Relaxed structures from a DFT study of N on Si's site next to Pt on Si's site in Si (Fd-3m)

They can include metastable forms, forms that only their symmetry keeps from distorting, and reference structures, such as a clean host or a free molecule. Many lattices were held, and may come from another functional. Learned potentials proposed many of the starting structures, and made any amorphous part.

A supercell with the defect (1 N, 1 Pt and 214 Si atoms, charge +1), relaxed in r2SCAN:
216
Lattice="16.3327 0 0 0 0 16.3327 0 -16.3327 0" pbc="T T T"
Si 0.676 -15.653 0.68
Si 6.096 -15.66 0.668
Si 11.558 -15.647 0.699
Si 3.392 -12.943 0.672
Si 8.84 -12.932 0.687
Si 14.287 -12.917 0.701
Si 0.68 -10.214 0.674
Si 6.123 -10.212 0.677
Si 11.571 -10.201 0.687
Si 3.403 -7.498 0.661
Si 8.85 -7.484 0.677
Si 14.3 -7.458 0.669
Si 0.681 -4.762 0.674
Si 6.134 -4.765 0.663
Si 11.583 -4.753 0.672
Si 3.4 -2.042 0.674
Si 8.852 -2.038 0.675
Si 14.291 -2.037 0.681
Si 4.752 -14.298 2.045
Si 15.652 -14.293 2.048
Si 2.031 -11.591 2.044
Si 7.483 -11.57 2.044
Si 4.762 -8.853 2.035
Si 10.209 -8.844 2.044
Si 15.651 -8.848 2.041
Si 2.044 -6.137 2.021
Si 7.492 -6.124 2.036
Si 12.939 -6.112 2.045
Si 4.776 -3.404 2.022
Si 10.23 -3.395 2.045
Si 15.655 -3.4 2.038
Si 2.039 -0.682 2.038
Si 7.486 -0.677 2.041
Si 12.933 -0.679 2.047
Si 10.201 -14.288 2.062
Si 12.929 -11.56 2.064
Si 3.394 -15.664 3.413
Si 8.86 -15.66 3.431
Si 14.293 -15.653 3.41
Si 0.678 -12.957 3.43
Si 6.125 -12.94 3.403
Si 11.576 -12.936 3.426
Si 3.403 -10.228 3.392
Si 8.85 -10.212 3.404
Si 14.3 -10.221 3.434
Si 0.689 -7.487 3.402
Si 6.134 -7.496 3.393
Si 11.579 -7.486 3.403
Si 3.422 -4.784 3.37
Si 8.865 -4.765 3.393
Si 14.305 -4.754 3.414
Si 0.685 -2.046 3.401
Si 6.126 -2.049 3.401
Si 11.594 -2.036 3.43
Si 2.066 -3.426 4.724
Si 2.038 -14.328 4.802
Si 7.483 -14.298 4.775
Si 12.943 -14.302 4.791
Si 4.763 -11.582 4.764
Si 10.21 -11.57 4.774
Si 15.653 -11.612 4.809
Si 2.044 -8.867 4.751
Si 7.492 -8.853 4.765
Si 12.939 -8.841 4.778
Si 4.777 -6.137 4.75
Si 10.222 -6.125 4.764
Si 15.662 -6.117 4.771
Si 7.506 -3.404 4.751
Si 12.965 -3.399 4.8
Si 4.761 -0.687 4.767
Si 10.249 -0.677 4.809
Si 15.658 -0.685 4.766
Si 6.115 -15.664 6.134
Si 3.396 -12.942 6.131
Si 8.855 -12.943 6.136
Si 0.681 -10.215 6.128
Si 6.136 -10.227 6.124
Si 11.583 -10.217 6.136
Si 3.422 -7.517 6.105
Si 8.867 -7.498 6.125
Si 14.304 -7.472 6.136
Si 0.731 -4.762 6.123
Si 6.157 -4.784 6.105
Si 11.58 -4.757 6.132
Si 3.411 -2.092 6.117
Si 8.853 -2.042 6.128
Si 0.673 -15.718 6.185
Si 11.64 -15.663 6.201
Si 14.304 -13.003 6.202
Si 14.352 -2.029 6.184
Si 4.726 -14.328 7.49
Si 10.225 -14.299 7.502
Si 2.039 -11.574 7.488
Si 7.483 -11.591 7.496
Si 12.941 -11.586 7.502
Si 4.776 -8.867 7.483
Si 10.232 -8.843 7.496
Si 15.655 -8.849 7.488
Si 2.066 -6.16 7.462
Si 7.507 -6.137 7.483
Si 12.967 -6.084 7.491
Si 4.803 -3.426 7.461
Si 10.212 -3.4 7.488
Si 15.811 -3.352 7.526
Si 2.003 -0.849 7.525
Si 7.489 -0.682 7.488
Si 15.663 -14.399 7.613
Si 13.033 -0.689 7.614
Si 6.097 -12.957 8.849
Si 3.399 -10.215 8.847
Si 8.853 -10.214 8.848
Si 0.686 -7.485 8.842
Si 6.125 -7.487 8.838
Si 11.596 -7.459 8.85
Si 3.405 -4.762 8.796
Si 8.854 -4.762 8.847
Si 6.126 -2.046 8.842
Si 3.342 -15.718 8.854
Si 8.847 -15.653 8.852
Si 11.59 -12.951 8.862
Si 0.676 -12.933 8.851
Si 14.292 -10.208 8.852
Si 14.355 -4.698 8.853
Si 11.568 -2.038 8.852
Pt 0.497 -1.842 9.03
Si 14.427 -15.793 9.158
Si 2.002 -3.352 10.049
Si 1.915 -14.399 10.197
Si 7.48 -14.293 10.208
Si 4.719 -11.612 10.207
Si 10.216 -11.576 10.218
Si 15.646 -11.571 10.214
Si 2.039 -8.849 10.205
Si 7.486 -8.848 10.209
Si 12.934 -8.839 10.209
Si 4.757 -6.117 10.198
Si 10.25 -6.081 10.208
Si 15.66 -6.116 10.2
Si 7.489 -3.4 10.205
Si 13.034 -3.276 10.2
Si 4.761 -0.685 10.203
Si 10.21 -0.671 10.216
Si 12.942 -14.302 10.261
N 15.415 -0.457 10.445
Si 0.37 -15.793 11.433
Si 14.421 -1.735 11.439
Si 0.674 -4.698 11.505
Si 3.343 -2.029 11.508
Si 6.117 -15.653 11.567
Si 11.534 -15.624 11.597
Si 3.325 -13.004 11.556
Si 8.826 -12.917 11.573
Si 14.263 -12.895 11.597
Si 0.676 -10.208 11.568
Si 6.093 -10.221 11.56
Si 11.557 -10.187 11.573
Si 3.391 -7.472 11.556
Si 8.858 -7.458 11.56
Si 14.294 -7.475 11.566
Si 6.114 -4.754 11.556
Si 11.638 -4.691 11.558
Si 8.847 -2.037 11.569
Si 15.66 -3.276 12.826
Si 1.913 -0.689 12.827
Si 4.736 -14.302 12.917
Si 15.599 -14.302 12.917
Si 2.025 -11.586 12.919
Si 7.463 -11.56 12.932
Si 4.75 -8.841 12.921
Si 10.2 -8.825 12.932
Si 15.651 -8.839 12.926
Si 2.036 -6.084 12.893
Si 7.482 -6.112 12.921
Si 12.942 -6.097 12.918
Si 4.727 -3.4 12.895
Si 10.226 -3.386 12.921
Si 7.48 -0.679 12.927
Si 12.94 -0.627 12.92
Si 10.176 -14.268 12.95
Si 12.909 -11.535 12.951
Si 3.327 -15.663 14.22
Si 14.303 -4.691 14.222
Si 8.828 -15.647 14.303
Si 14.263 -15.624 14.326
Si 0.665 -12.951 14.27
Si 6.101 -12.936 14.284
Si 11.554 -12.914 14.306
Si 3.391 -10.217 14.277
Si 8.84 -10.201 14.289
Si 14.287 -10.188 14.303
Si 0.678 -7.459 14.264
Si 6.124 -7.486 14.281
Si 11.575 -7.463 14.285
Si 3.395 -4.757 14.28
Si 8.855 -4.753 14.277
Si 0.675 -2.038 14.292
Si 6.097 -2.036 14.266
Si 11.588 -2.026 14.272
Si 2.025 -14.299 15.634
Si 15.642 -11.576 15.644
Si 2.031 -8.843 15.628
Si 4.763 -6.125 15.638
Si 15.652 -6.081 15.61
Si 2.039 -3.4 15.648
Si 7.482 -3.395 15.63
Si 12.94 -3.386 15.634
Si 4.718 -0.677 15.61
Si 10.216 -0.671 15.644
Si 15.644 -0.671 15.65
Si 7.465 -14.288 15.659
Si 12.91 -14.268 15.684
Si 4.754 -11.57 15.65
Si 10.197 -11.558 15.663
Si 7.483 -8.844 15.651
Si 12.928 -8.825 15.66
Si 10.209 -6.115 15.651
